Relaxed structures: Pnnm FeP2(101) on Fdd2 Au2O3(110)

2 cells of FeP2(101) on 2 of Au2O3(110), with [1-1-1] along [001]; the film is strained by +4.7% and −3.2% in the plane and +0.1% along its normal. The learned potential PET-MAD placed the film on the substrate, for up to three pairs of terminations. DFT then relaxed up to 6 Å on each side of the interface, with the rest of the substrate held and the rest of the film rigid, and the same atoms of each slab alone.

The strained slab of Pnnm FeP2(101) alone (40 Fe and 80 P atoms), relaxed in r2SCAN+rVV10:
120
Lattice="7.6936 0 0 0 8.315 0 0 0 35.84" pbc="T T F"
P 4.277 1.695 6.936
P 0.432 5.853 6.935
P 1.505 2.845 6.963
P 5.351 7.003 6.963
Fe 6.146 0.699 7.29
Fe 2.341 0.818 7.331
Fe 2.301 4.856 7.29
Fe 6.19 4.976 7.331
P 7.039 2.867 7.493
P 4.258 3.902 7.518
P 3.192 7.025 7.493
P 0.408 8.059 7.518
P 5.115 0.723 9.196
P 2.283 1.796 9.228
P 1.269 4.881 9.196
P 6.13 5.954 9.228
Fe 7.039 3.846 9.604
Fe 3.202 3.869 9.616
Fe 3.191 8.003 9.604
Fe 7.048 8.028 9.616
P 0.214 1.792 10.015
P 5.104 2.851 10.008
P 4.061 5.95 10.015
P 1.256 7.008 10.008
P 3.139 0.768 11.562
P 2.125 3.87 11.567
P 6.986 4.926 11.562
P 5.971 8.027 11.567
Fe 0.183 2.849 11.978
Fe 4.033 2.851 11.979
Fe 0.186 7.009 11.979
Fe 4.03 7.007 11.978
P 1.087 0.791 12.39
P 5.957 1.833 12.384
P 4.934 4.948 12.39
P 2.11 5.99 12.384
P 3.001 2.895 13.949
P 0.177 3.946 13.938
P 6.848 7.053 13.949
P 4.024 8.104 13.938
Fe 1.079 1.88 14.355
Fe 4.929 1.882 14.356
Fe 1.082 6.04 14.356
Fe 4.926 6.038 14.355
P 6.853 0.864 14.761
P 5.83 3.979 14.768
P 3.006 5.021 14.761
P 1.983 8.137 14.768
P 3.898 1.926 16.326
P 1.073 2.978 16.315
P 0.051 6.084 16.326
P 4.92 7.135 16.315
Fe 1.976 0.912 16.732
Fe 5.825 0.914 16.733
Fe 1.978 5.071 16.733
Fe 5.823 5.069 16.732
P 6.726 3.011 17.144
P 3.902 4.053 17.137
P 2.879 7.168 17.144
P 0.056 8.21 17.137
P 4.794 0.958 18.703
P 1.97 2.009 18.692
P 0.947 5.115 18.703
P 5.816 6.167 18.692
Fe 2.875 4.103 19.11
Fe 6.719 4.101 19.108
Fe 2.872 8.258 19.108
Fe 6.722 8.26 19.11
P 7.622 2.042 19.521
P 4.799 3.084 19.515
P 3.776 6.2 19.521
P 0.952 7.241 19.515
P 2.866 1.04 21.069
P 1.843 4.146 21.08
P 6.713 5.198 21.069
P 5.69 8.304 21.08
Fe 3.771 3.134 21.486
Fe 7.615 3.132 21.485
Fe 3.768 7.289 21.485
Fe 7.618 7.291 21.486
P 0.825 1.073 21.898
P 5.695 2.115 21.891
P 4.672 5.231 21.898
P 1.848 6.273 21.891
P 3.762 0.072 23.446
P 7.609 4.229 23.446
P 2.74 3.178 23.457
P 6.587 7.335 23.457
Fe 0.818 2.163 23.862
Fe 4.667 2.165 23.863
Fe 0.821 6.323 23.863
Fe 4.665 6.321 23.862
P 1.721 0.105 24.275
P 6.591 1.147 24.268
P 5.568 4.262 24.275
P 2.744 5.304 24.268
P 3.589 2.175 25.82
P 0.795 3.248 25.813
P 7.436 6.332 25.82
P 4.642 7.405 25.813
Fe 1.663 1.185 26.211
Fe 5.501 1.174 26.201
Fe 1.655 5.331 26.201
Fe 5.509 5.343 26.211
P 7.42 0.147 26.608
P 6.414 3.259 26.6
P 3.574 4.305 26.608
P 2.567 7.417 26.6
P 1.681 2.221 28.336
P 5.528 6.378 28.336
P 4.458 1.16 28.358
P 0.612 5.317 28.358
Fe 2.514 0.101 28.495
Fe 6.414 0.201 28.495
Fe 6.36 4.258 28.495
Fe 2.567 4.358 28.495
P 7.2 2.241 28.821
P 3.353 6.398 28.821
P 4.436 3.371 28.861
P 0.59 7.528 28.861
